Relaxed structures from a DFT study of N on O's site in amorphous InGaZnO4

They can include metastable forms and reference structures, such as a clean host or a free molecule. Learned potentials proposed many of the starting structures, and made any amorphous part.

A periodic cell (24 Ga, 24 In, 1 N, 95 O and 24 Zn atoms, charge +1), relaxed in r2SCAN:
168
Lattice="12.8387 0 0 0 12.8387 0 0 0 12.8387" pbc="T T T"
O 9.533 3 0.046
O 2.396 6.133 0.241
O 12.622 9.373 0.212
In 12.697 12.729 0.234
O 5.442 1.217 0.279
O 6.66 3.997 0.344
In 6.654 12.335 0.291
O 3.594 3.56 0.386
O 9.785 6.661 0.544
Zn 3.043 10.628 0.501
O 7.038 10.08 0.58
Zn 11.443 2.953 0.685
O 9.942 9.841 0.651
In 0.785 7.644 0.804
In 8.509 8.362 0.758
In 1.643 2.533 0.857
O 2.715 8.642 0.986
Zn 9.441 11.688 1.016
O 4.971 6.385 1.221
O 4.752 11.491 1.337
O 1.516 11.672 1.345
Zn 4.176 0.476 1.48
Zn 8.445 3.749 1.473
O 12.647 1.639 1.61
Ga 3.481 5.113 1.596
O 11.257 12.034 1.661
Zn 11.681 10.106 1.775
O 7.914 12.341 2.046
Zn 10.825 6.085 2.091
O 10.623 4.13 2.159
O 2.712 1.244 2.347
O 1.74 4.025 2.357
O 12.7 6.683 2.417
In 6.083 10.152 2.456
O 7.527 2.388 2.614
O 7.769 5.291 2.698
Zn 6.126 7 2.745
O 7.617 8.396 2.672
Ga 3.086 8.185 2.785
Zn 11.812 0.544 3.046
Ga 1.858 12.45 2.973
O 4.348 4.092 3.076
O 2.904 6.36 3.062
Ga 8.294 0.879 3.224
O 4.798 8.652 3.257
In 6.353 3.926 3.47
O 10.148 1.497 3.612
O 1.623 8.938 3.567
O 11.269 9.41 3.567
O 10.05 6.838 3.719
Zn 9.342 8.605 3.668
In 2.793 2.85 3.797
Ga 10.646 3.322 3.792
In 0.716 5.24 3.792
Zn 12.707 8.114 3.864
O 0.496 0.058 4.103
O 3.099 11.658 4.075
Ga 8.702 5.764 4.256
O 5.746 5.95 4.346
O 6.221 10.652 4.44
O 12.272 3.654 4.583
Ga 3.877 5.652 4.585
O 8.237 -0.001 4.873
O 9.351 4.119 4.876
Zn 2.122 10.181 4.917
O 2.353 4.577 5.056
O 3.658 1.774 5.22
O 0.075 6.719 5.154
Zn 5.113 9.143 5.23
O 6.774 3.217 5.339
O 8.994 9.689 5.291
Ga 7.712 11.114 5.357
Zn 3.992 12.707 5.376
Zn 9.928 0.692 5.552
In 11.138 10.101 5.597
O 11.115 12.127 5.676
O 3.926 7.127 5.807
O 8.095 6.483 5.878
O 0.518 10.33 6.037
In 0.266 12.459 6.213
Ga 8.381 3.245 6.255
O 3.569 9.845 6.271
O 4.637 4.556 6.428
In 5.158 2.478 6.489
In 5.961 6.312 6.485
O 10.338 2.275 6.578
Zn 8.207 8.463 6.619
O 5.349 0.333 6.662
In 12.227 3.204 6.659
O 6.275 8.484 6.709
O 0.645 1.601 6.818
Ga 12.75 6.423 6.907
O 2.474 12.527 7.006
O 7.463 11.142 7.179
In 2.711 4.545 7.254
O 0.657 4.715 7.256
O 11.396 8.987 7.308
N 7.825 1.782 7.449
Zn 9.298 6.016 7.424
In 2.998 8.037 7.416
Ga 6.957 0.057 7.511
O 11.195 5.835 7.731
Ga 3.246 11.027 7.688
O 8.634 4.273 7.85
O 0.928 7.697 7.805
Ga 2.047 1.241 7.935
Ga 0.207 9.781 7.958
O 6.595 2.42 8.091
O 3.326 2.605 8.123
O 8.921 7.745 8.311
Zn 5.977 9.619 8.331
O 12.448 11.568 8.254
O 2.064 9.879 8.543
In 9.668 2.211 8.611
O 6.147 5.907 8.614
O 3.07 6.104 8.571
O 4.597 11.014 8.905
O 4.466 8.352 8.963
Zn 10.505 8.814 9.02
O 11.723 3.13 9.063
O 7.04 0.005 9.349
Ga 11.674 4.976 9.307
In 6.995 4.041 9.384
Ga 4.617 6.562 9.442
O 1.235 0.764 9.533
O 10.133 0.43 9.623
Ga 0.86 7.551 9.73
Ga 11.377 11.902 9.68
O 0.409 5.784 9.825
O 12.559 9.021 9.82
O 10.035 10.556 9.94
Ga 3.653 2.703 10.028
O 7.124 9.405 10.024
Zn 5.272 12.519 9.996
In 8.07 7.47 10.194
Zn 3.456 9.67 10.199
In 8.146 11.383 10.21
O 8.575 2.788 10.314
O 3.844 0.87 10.389
O 2.053 3.468 10.472
In 0.206 2.268 10.679
O 5.239 3.373 10.685
O 10.519 5.295 10.693
Ga 2.299 0.003 10.887
O 7.663 5.478 10.853
O 2.075 8.113 11.017
O 10.026 8.092 10.962
O 4.536 6.368 11.252
Zn 0.726 9.989 11.345
O 2.417 11.075 11.372
O 6.127 11.409 11.363
O 12.163 11.474 11.359
In 9.537 1.333 11.54
Zn 9.095 4.283 11.504
In 1.312 5.121 11.612
Zn 10.886 9.811 11.746
Ga 6.192 9.543 11.776
O 11.571 1.361 11.884
Ga 10.848 6.692 11.862
O 4.418 9.172 11.918
O 7.103 7.782 12.139
O 8.626 12.422 12.142
O 1.508 1.001 12.208
O 12.597 6.551 12.255
Ga 3.49 7.571 12.307
O 0.198 3.587 12.449
In 6.205 5.864 12.433
Ga 5.262 2.966 12.583

A periodic cell (24 Ga, 24 In, 1 N, 95 O and 24 Zn atoms, charge +1), relaxed in HSE06:
168
Lattice="12.8387 0 0 0 12.8387 0 0 0 12.8387" pbc="T T T"
O 9.533 3.012 0.035
O 2.405 6.13 0.223
O 12.626 9.356 0.226
In 12.695 12.741 0.233
O 5.46 1.225 0.285
O 6.673 4.011 0.291
In 6.654 12.339 0.291
O 3.607 3.553 0.4
O 9.802 6.692 0.549
Zn 3.016 10.636 0.517
O 7.026 10.082 0.588
Zn 11.442 2.963 0.688
O 9.929 9.849 0.651
In 0.789 7.632 0.807
In 8.512 8.368 0.765
In 1.642 2.538 0.864
O 2.712 8.633 0.979
Zn 9.441 11.702 0.999
O 4.997 6.368 1.211
O 4.748 11.494 1.341
O 1.504 11.689 1.359
Zn 4.191 0.488 1.485
Zn 8.412 3.732 1.458
O 12.65 1.64 1.602
Ga 3.51 5.116 1.585
O 11.259 12.037 1.647
Zn 11.673 10.11 1.777
O 7.921 12.373 2.021
Zn 10.825 6.083 2.098
O 10.63 4.128 2.168
O 2.72 1.252 2.353
O 1.745 4.014 2.367
O 12.717 6.669 2.418
In 6.067 10.141 2.446
O 7.512 2.396 2.627
O 7.764 5.279 2.721
Zn 6.139 6.985 2.744
O 7.626 8.39 2.659
Ga 3.095 8.175 2.774
Zn 11.809 0.55 3.033
O 2.933 6.354 3.043
Ga 1.851 12.474 2.981
O 4.372 4.091 3.069
Ga 8.295 0.888 3.216
O 4.799 8.652 3.25
In 6.359 3.929 3.501
O 10.146 1.504 3.611
O 1.644 8.918 3.576
O 11.286 9.399 3.58
O 10.04 6.829 3.723
Zn 9.344 8.597 3.681
In 2.826 2.865 3.785
Ga 10.64 3.326 3.797
In 0.709 5.215 3.791
Zn 12.727 8.095 3.869
O 0.483 0.062 4.106
O 3.081 11.681 4.088
Ga 8.703 5.756 4.269
O 5.744 5.95 4.355
O 6.247 10.634 4.416
O 12.262 3.65 4.593
Ga 3.876 5.658 4.581
O 8.243 0.001 4.851
O 9.35 4.113 4.887
Zn 2.12 10.186 4.912
O 2.356 4.583 5.041
O 3.658 1.804 5.226
O 0.071 6.686 5.151
Zn 5.123 9.156 5.233
O 9.001 9.687 5.291
Ga 7.725 11.119 5.338
O 6.782 3.217 5.354
Zn 3.964 12.739 5.395
Zn 9.931 0.692 5.545
In 11.138 10.11 5.59
O 11.114 12.124 5.692
O 3.927 7.113 5.817
O 8.091 6.479 5.886
O 0.517 10.351 6.039
In 0.257 12.461 6.209
Ga 8.385 3.249 6.271
O 3.563 9.832 6.272
O 4.629 4.541 6.412
In 5.168 2.481 6.49
In 5.951 6.306 6.482
O 10.347 2.271 6.593
Zn 8.2 8.464 6.625
O 5.36 0.354 6.655
In 12.233 3.182 6.655
O 6.27 8.476 6.717
O 0.636 1.58 6.834
Ga 12.763 6.391 6.904
O 2.48 12.524 7.027
O 7.486 11.166 7.148
In 2.715 4.53 7.235
O 0.661 4.685 7.247
O 11.397 9.021 7.303
Zn 9.303 6.02 7.436
In 2.989 8.021 7.407
Ga 6.966 0.062 7.498
N 7.823 1.794 7.464
O 11.207 5.841 7.741
Ga 3.232 11.007 7.686
O 0.93 7.677 7.791
O 8.639 4.275 7.856
Ga 2.037 1.232 7.952
Ga 0.198 9.802 7.958
O 6.617 2.43 8.081
O 3.302 2.605 8.134
O 8.919 7.749 8.325
O 12.446 11.58 8.27
Zn 5.95 9.577 8.357
O 3.061 6.081 8.548
O 2.051 9.862 8.531
In 9.668 2.212 8.611
O 6.105 5.86 8.585
O 4.578 10.989 8.907
O 4.442 8.324 8.952
Zn 10.504 8.837 9.012
O 11.723 3.137 9.086
Ga 11.676 4.979 9.314
O 7.026 12.82 9.332
In 6.995 4.043 9.378
Ga 4.6 6.534 9.425
O 10.146 0.452 9.63
O 1.234 0.775 9.554
Ga 0.86 7.554 9.709
Ga 11.366 11.909 9.687
O 0.407 5.791 9.838
O 12.561 9.02 9.809
O 10.013 10.574 9.942
Ga 3.641 2.695 10.032
O 7.123 9.403 10.036
Zn 5.262 12.498 9.989
In 8.103 7.494 10.218
Zn 3.438 9.658 10.197
In 8.132 11.391 10.219
O 8.578 2.792 10.306
O 3.837 0.861 10.391
O 2.05 3.462 10.501
In 0.205 2.274 10.691
O 5.23 3.362 10.679
O 10.527 5.313 10.7
O 7.659 5.504 10.822
Ga 2.293 0.008 10.902
O 2.074 8.109 10.998
O 10.043 8.101 10.967
O 4.541 6.371 11.237
Zn 0.709 9.987 11.347
O 2.401 11.078 11.38
O 6.138 11.408 11.371
O 12.146 11.473 11.369
In 9.545 1.349 11.536
Zn 9.093 4.293 11.482
In 1.302 5.119 11.616
Ga 6.19 9.543 11.784
Zn 10.876 9.825 11.75
O 11.574 1.364 11.884
Ga 10.861 6.702 11.869
O 4.423 9.156 11.901
O 7.12 7.786 12.147
O 8.62 12.448 12.128
O 1.509 1.002 12.224
O 12.604 6.545 12.268
Ga 3.477 7.57 12.28
In 6.205 5.876 12.408
O 0.208 3.587 12.457
Ga 5.268 2.967 12.574

A periodic cell (24 Ga, 24 In, 96 O and 24 Zn atoms), relaxed in r2SCAN:
168
Lattice="12.8387 0 0 0 12.8387 0 0 0 12.8387" pbc="T T T"
O 9.36 2.913 0.059
O 3.473 3.692 0.17
O 2.306 6.178 0.233
O 12.653 9.499 0.267
In 6.599 12.335 0.292
In 12.715 12.701 0.27
O 5.4 1.231 0.487
O 9.736 6.626 0.544
O 7.017 10.064 0.533
Zn 3.048 10.643 0.531
O 6.556 4.077 0.624
O 9.925 9.795 0.612
In 0.749 7.663 0.691
In 8.443 8.337 0.654
In 1.567 2.574 0.827
Zn 11.218 2.757 0.788
Zn 9.417 11.646 0.955
O 4.834 6.506 1.098
O 2.684 8.675 1.086
O 4.763 11.473 1.387
O 1.516 11.689 1.369
Zn 8.334 3.751 1.536
O 12.602 1.668 1.632
Ga 3.393 5.146 1.612
O 11.219 12.039 1.648
Zn 4.183 0.432 1.718
Zn 11.629 10.099 1.802
O 7.919 12.36 1.972
O 10.506 4.101 2.129
Zn 10.774 6.07 2.105
O 2.616 1.271 2.334
O 1.749 4.07 2.276
O 12.658 6.703 2.329
In 6.065 10.061 2.445
O 7.576 8.352 2.601
O 4.406 3.954 2.73
O 7.536 2.396 2.773
O 7.632 5.309 2.817
Zn 6.053 6.887 2.75
Ga 3.027 8.172 2.865
Ga 1.811 12.471 3.003
Zn 11.734 0.504 3.09
O 2.858 6.339 3.139
Ga 8.297 0.827 3.226
O 4.777 8.577 3.255
O 10.118 1.474 3.648
In 6.254 3.854 3.597
Zn 9.286 8.58 3.616
O 11.207 9.386 3.572
In 2.898 2.883 3.729
In 0.74 5.264 3.726
O 9.994 6.81 3.727
O 1.588 8.932 3.661
Ga 10.611 3.291 3.78
Zn 12.671 8.101 3.866
O 3.086 11.715 4.092
O 0.418 12.834 4.112
Ga 8.654 5.741 4.3
O 12.292 3.658 4.425
O 5.565 5.868 4.382
O 6.141 10.592 4.437
O 4.255 1.778 4.728
Ga 3.721 5.71 4.833
O 8.212 12.696 4.788
O 9.346 4.104 4.867
O 2.306 4.464 5
Zn 2.097 10.231 4.959
O 12.816 6.658 5.129
Zn 5.024 9.07 5.248
O 8.923 9.617 5.275
Zn 4.131 12.749 5.319
Ga 7.639 11.038 5.353
O 6.772 3.345 5.559
In 11.055 10.085 5.608
O 11.001 12.121 5.707
Zn 9.76 0.668 5.77
O 3.857 7.282 5.829
O 8.07 6.394 5.95
O 0.44 10.277 6.023
In 0.168 12.386 6.225
Ga 8.452 3.181 6.254
O 3.539 9.891 6.296
O 10.501 2.435 6.538
In 5.072 2.542 6.527
In 12.385 3.273 6.482
O 4.477 4.694 6.508
In 5.929 6.297 6.539
Zn 8.202 8.371 6.61
O 5.413 0.409 6.7
O 6.264 8.454 6.707
O 0.48 1.509 6.847
Ga 12.75 6.478 6.927
O 2.429 12.52 6.913
O 8.339 1.414 7.097
O 7.403 11.138 7.184
O 0.698 4.77 7.263
O 11.283 8.994 7.329
Ga 7.029 0.115 7.481
Zn 9.352 5.915 7.494
In 2.903 8.114 7.501
O 3.208 2.434 7.646
In 2.695 4.478 7.727
Ga 3.204 11.075 7.694
O 0.844 7.785 7.796
Ga 1.947 1.188 7.887
O 8.61 4.142 7.868
O 11.253 5.841 7.866
Ga 0.172 9.656 7.983
O 8.904 7.667 8.298
Zn 5.957 9.704 8.257
O 12.481 11.5 8.255
In 9.89 2.256 8.545
O 5.704 2.771 8.522
O 3.139 6.282 8.568
O 2.047 9.936 8.595
O 6.252 6.084 8.758
O 4.609 11.098 8.838
O 4.481 8.482 9.037
Zn 10.412 8.798 9.043
O 11.856 3.14 9.134
O 7.16 0.104 9.318
In 7.05 4.008 9.439
Ga 11.915 4.974 9.405
Ga 4.643 6.704 9.48
O 10.33 0.51 9.611
O 1.295 0.814 9.572
Ga 11.415 11.865 9.661
Ga 4.319 2.668 9.767
O 2.799 3.712 9.827
O 0.699 5.71 9.911
O 12.45 9.035 9.884
O 10.034 10.583 9.948
Zn 5.35 12.53 9.894
O 7.095 9.43 9.993
In 7.892 7.406 10.094
O 8.695 2.752 10.202
In 8.121 11.353 10.196
Ga 0.58 7.501 10.31
Zn 3.379 9.669 10.255
O 3.995 0.933 10.377
In 0.126 2.188 10.695
O 10.624 5.239 10.717
Ga 2.432 0.124 10.908
O 7.733 5.41 10.921
O 5.504 3.45 11.02
O 9.806 8.101 10.958
O 2.01 8.296 11.202
O 4.355 6.302 11.255
O 6.111 11.44 11.332
In 2.202 4.879 11.397
Zn 0.794 10.099 11.384
O 2.505 11.187 11.399
O 12.196 11.525 11.356
In 9.507 1.286 11.477
Zn 9.19 4.22 11.488
Ga 6.161 9.552 11.732
Zn 10.95 9.76 11.726
Ga 10.689 6.718 11.808
O 12.458 7.02 11.926
O 11.517 1.444 12.02
O 4.404 9.185 11.984
O 0.616 3.659 12.085
O 6.972 7.725 12.067
O 8.597 12.395 12.095
O 1.49 1.004 12.211
In 6.124 5.753 12.357
Ga 3.583 7.588 12.546
Ga 5.231 2.972 12.799

A periodic cell (24 Ga, 24 In, 96 O and 24 Zn atoms), relaxed in HSE06:
168
Lattice="12.8387 0 0 0 12.8387 0 0 0 12.8387" pbc="T T T"
O 9.364 2.925 0.036
O 3.483 3.689 0.168
O 2.316 6.175 0.213
O 12.655 9.482 0.278
In 6.599 12.339 0.296
In 12.714 12.7 0.27
O 5.418 1.238 0.494
O 7.008 10.068 0.546
Zn 3.029 10.649 0.545
O 6.57 4.099 0.595
O 9.748 6.658 0.551
O 9.914 9.809 0.612
In 0.759 7.658 0.698
In 8.447 8.35 0.669
In 1.568 2.566 0.825
Zn 11.207 2.757 0.789
Zn 9.421 11.667 0.938
O 4.84 6.501 1.088
O 2.686 8.663 1.086
O 4.762 11.473 1.39
O 1.504 11.703 1.382
Zn 8.319 3.733 1.529
O 12.603 1.673 1.618
Ga 3.411 5.141 1.601
O 11.225 12.041 1.64
Zn 4.195 0.44 1.717
Zn 11.62 10.1 1.805
O 7.931 12.396 1.946
O 10.489 4.094 2.137
Zn 10.77 6.067 2.112
O 2.623 1.276 2.334
O 1.761 4.064 2.259
O 12.669 6.688 2.32
In 6.051 10.046 2.437
O 7.581 8.35 2.594
O 4.432 3.942 2.71
O 7.528 2.401 2.788
O 7.616 5.303 2.841
Zn 6.054 6.874 2.759
Ga 3.034 8.155 2.86
Ga 1.802 12.491 3.012
Zn 11.737 0.514 3.076
O 2.875 6.327 3.124
Ga 8.297 0.833 3.224
O 4.778 8.573 3.25
O 10.116 1.478 3.645
In 6.255 3.855 3.617
Zn 9.285 8.569 3.635
O 11.219 9.373 3.584
In 2.92 2.898 3.705
In 0.742 5.244 3.706
O 9.978 6.795 3.73
O 1.605 8.909 3.67
Ga 10.596 3.293 3.788
Zn 12.686 8.08 3.872
O 0.409 0.01 4.118
O 3.067 11.735 4.102
Ga 8.647 5.729 4.314
O 12.284 3.651 4.412
O 5.553 5.858 4.395
O 6.166 10.57 4.413
O 4.223 1.799 4.754
Ga 3.711 5.71 4.842
O 8.22 12.692 4.772
O 9.329 4.087 4.878
O 2.303 4.462 4.961
Zn 2.094 10.231 4.954
O 12.797 6.609 5.109
Zn 5.029 9.075 5.25
O 8.929 9.615 5.282
Ga 7.646 11.037 5.339
Zn 4.089 12.78 5.349
O 6.752 3.343 5.57
In 11.056 10.095 5.603
O 11.001 12.118 5.729
Zn 9.766 0.672 5.763
O 3.858 7.278 5.834
O 8.061 6.388 5.957
O 0.435 10.299 6.016
In 0.16 12.387 6.231
Ga 8.427 3.182 6.268
O 3.535 9.886 6.296
In 12.41 3.252 6.449
In 5.051 2.554 6.54
O 4.449 4.698 6.513
In 5.913 6.296 6.54
O 10.525 2.439 6.552
Zn 8.195 8.364 6.616
O 5.419 0.435 6.699
O 6.261 8.447 6.708
O 0.484 1.496 6.856
Ga 12.766 6.447 6.908
O 2.437 12.518 6.939
O 8.351 1.417 7.086
O 0.71 4.74 7.25
O 7.397 11.149 7.158
O 11.276 9.025 7.323
Ga 7.032 0.118 7.467
Zn 9.357 5.914 7.501
In 2.9 8.107 7.494
O 3.195 2.441 7.669
O 0.847 7.794 7.705
Ga 3.193 11.056 7.699
In 2.698 4.479 7.76
Ga 1.946 1.185 7.901
O 8.606 4.141 7.869
O 11.268 5.836 7.862
Ga 0.172 9.648 7.968
O 8.903 7.664 8.313
Zn 5.944 9.691 8.264
O 12.49 11.494 8.267
In 9.906 2.261 8.538
O 5.695 2.792 8.522
O 3.127 6.291 8.568
O 2.042 9.916 8.591
O 6.228 6.067 8.732
O 4.598 11.089 8.839
O 4.471 8.475 9.027
Zn 10.418 8.812 9.037
O 11.846 3.148 9.176
O 7.157 0.081 9.302
In 7.044 4.017 9.429
Ga 11.912 4.98 9.409
Ga 4.639 6.7 9.471
O 10.356 0.53 9.612
O 1.295 0.836 9.589
Ga 11.411 11.864 9.658
Ga 4.33 2.663 9.78
O 2.84 3.743 9.842
O 0.693 5.717 9.916
O 12.46 9.009 9.871
O 10.019 10.599 9.945
Zn 5.346 12.516 9.893
O 7.098 9.432 10.008
In 7.918 7.427 10.114
O 8.7 2.754 10.182
In 8.113 11.358 10.206
Zn 3.375 9.658 10.257
O 3.991 0.926 10.375
Ga 0.577 7.494 10.35
In 0.101 2.175 10.705
O 10.626 5.262 10.723
Ga 2.428 0.128 10.916
O 7.723 5.429 10.895
O 5.526 3.422 11.02
O 9.824 8.111 10.962
O 2.01 8.297 11.214
O 4.387 6.318 11.25
O 6.125 11.443 11.343
In 2.192 4.864 11.406
Zn 0.786 10.096 11.385
O 2.495 11.191 11.403
O 12.183 11.517 11.361
In 9.508 1.299 11.462
Zn 9.186 4.227 11.456
Ga 6.165 9.556 11.742
Zn 10.94 9.774 11.731
Ga 10.695 6.732 11.819
O 12.464 7.008 11.949
O 11.508 1.43 12.026
O 4.413 9.175 11.977
O 0.631 3.635 12.077
O 7 7.733 12.08
O 8.595 12.42 12.079
O 1.485 0.995 12.222
In 6.133 5.772 12.349
Ga 3.589 7.584 12.541
Ga 5.244 2.979 12.8

A periodic cell (24 Ga, 24 In, 96 O and 24 Zn atoms), relaxed in r2SCAN:
168
Lattice="12.8387 0 0 0 12.8387 0 0 0 12.8387" pbc="T T T"
O 9.47 2.967 0.058
In 12.718 12.758 0.247
O 2.299 6.184 0.277
O 12.665 9.503 0.283
In 6.612 12.348 0.281
O 5.356 1.212 0.416
O 3.481 3.682 0.371
O 7.023 10.065 0.533
Zn 3.031 10.65 0.528
Zn 11.451 2.963 0.63
O 6.538 4.024 0.596
O 9.758 6.641 0.556
In 8.46 8.344 0.648
O 9.934 9.807 0.617
In 0.727 7.67 0.728
In 1.602 2.557 0.921
O 2.684 8.68 1.05
Zn 9.421 11.658 0.959
O 4.867 6.454 1.169
O 4.762 11.463 1.367
O 1.532 11.726 1.37
Zn 8.366 3.711 1.496
Zn 4.141 0.407 1.643
O 12.62 1.663 1.636
O 11.224 12.061 1.631
Ga 3.414 5.168 1.674
Zn 11.641 10.134 1.805
O 7.909 12.35 1.98
O 10.636 4.11 2.125
Zn 10.777 6.068 2.117
O 2.659 1.27 2.398
O 1.739 4.063 2.398
O 12.663 6.714 2.368
In 6.077 10.087 2.445
O 7.6 8.364 2.598
O 7.518 2.368 2.719
Zn 6.104 6.946 2.725
O 7.735 5.26 2.777
Ga 3.033 8.203 2.833
Ga 1.812 12.462 3.028
Zn 11.742 0.53 3.065
O 4.353 4.139 3.083
O 2.854 6.378 3.142
Ga 8.307 0.826 3.228
O 4.771 8.611 3.251
In 6.335 3.886 3.595
Zn 9.308 8.589 3.618
O 1.581 8.955 3.62
O 11.213 9.419 3.579
O 10.123 1.476 3.669
O 10.018 6.822 3.744
In 2.817 2.882 3.829
Ga 10.654 3.288 3.761
In 0.71 5.298 3.796
Zn 12.666 8.131 3.868
O 3.071 11.685 4.121
O 0.407 12.826 4.122
Ga 8.691 5.733 4.307
O 5.738 5.98 4.381
O 6.165 10.566 4.444
O 12.305 3.663 4.495
Ga 3.87 5.666 4.676
O 8.227 12.681 4.781
O 9.373 4.085 4.864
O 3.988 1.769 4.98
Zn 2.09 10.198 4.97
O 2.308 4.558 5.091
O 12.82 6.729 5.178
Zn 5.032 9.057 5.249
O 8.95 9.603 5.29
Ga 7.661 11.023 5.355
Zn 4.049 12.722 5.398
O 6.812 3.196 5.504
In 11.073 10.074 5.64
Zn 9.758 0.643 5.782
O 3.886 7.187 5.841
O 11.011 12.107 5.756
O 8.104 6.38 5.963
O 0.454 10.272 6.054
In 0.181 12.393 6.241
Ga 8.48 3.148 6.253
O 3.523 9.826 6.309
O 4.596 4.627 6.365
In 5.95 6.311 6.546
O 10.476 2.405 6.582
In 5.12 2.505 6.578
In 12.337 3.253 6.559
Zn 8.215 8.364 6.617
O 5.415 0.373 6.71
O 6.275 8.456 6.715
O 0.558 1.53 6.814
Ga 12.676 6.523 6.968
O 2.468 12.523 6.972
O 8.333 1.383 7.113
O 7.438 11.115 7.182
In 2.667 4.532 7.288
O 0.616 4.796 7.291
O 11.325 8.928 7.339
Ga 7.04 0.074 7.478
Zn 9.305 5.886 7.53
In 2.904 8.021 7.503
Ga 3.206 11.027 7.704
Ga 1.954 1.193 7.946
O 3.161 2.555 7.868
O 8.569 4.104 7.88
O 11.202 5.867 7.911
O 0.854 7.734 7.91
Ga 0.184 9.658 8.021
O 8.883 7.66 8.317
Zn 5.952 9.632 8.291
O 12.454 11.487 8.258
O 3.141 6.072 8.545
In 9.843 2.223 8.59
O 5.621 2.747 8.578
O 2.043 9.91 8.607
O 6.237 6.037 8.745
O 4.606 11.012 8.866
O 4.432 8.37 9.011
Zn 10.399 8.788 9.045
O 11.855 3.117 9.142
O 7.14 0.086 9.31
Ga 11.885 4.95 9.405
In 6.98 3.965 9.467
Ga 4.611 6.593 9.476
O 10.236 0.452 9.624
O 1.233 0.708 9.572
Ga 4.096 2.669 9.743
Ga 11.413 11.879 9.679
O 12.459 9.048 9.916
Zn 5.343 12.505 9.878
O 0.659 5.676 9.964
O 7.094 9.414 10.001
O 10.037 10.564 9.951
In 7.886 7.39 10.12
O 8.646 2.728 10.245
Zn 3.395 9.665 10.229
In 8.145 11.379 10.2
O 3.952 0.87 10.287
O 2.388 3.319 10.277
Ga 0.58 7.492 10.275
In 0.334 2.302 10.698
O 10.608 5.241 10.726
Ga 2.413 0.093 10.908
O 7.678 5.388 10.929
O 5.296 3.512 10.984
O 9.806 8.089 10.969
O 2.034 8.246 11.169
O 4.332 6.294 11.273
O 6.135 11.44 11.328
Zn 0.773 10.1 11.397
O 2.478 11.159 11.412
O 12.173 11.525 11.376
In 9.59 1.309 11.528
Zn 9.161 4.229 11.476
In 2.014 4.884 11.512
Ga 6.169 9.553 11.735
Zn 10.937 9.771 11.728
Ga 10.708 6.716 11.818
O 11.618 1.476 11.933
O 12.477 7.027 11.934
O 4.408 9.184 11.941
O 6.973 7.716 12.09
O 8.613 12.43 12.108
O 1.558 1.038 12.234
O 0.41 3.692 12.357
In 6.094 5.756 12.395
Ga 3.497 7.617 12.439
Ga 5.187 2.961 12.75
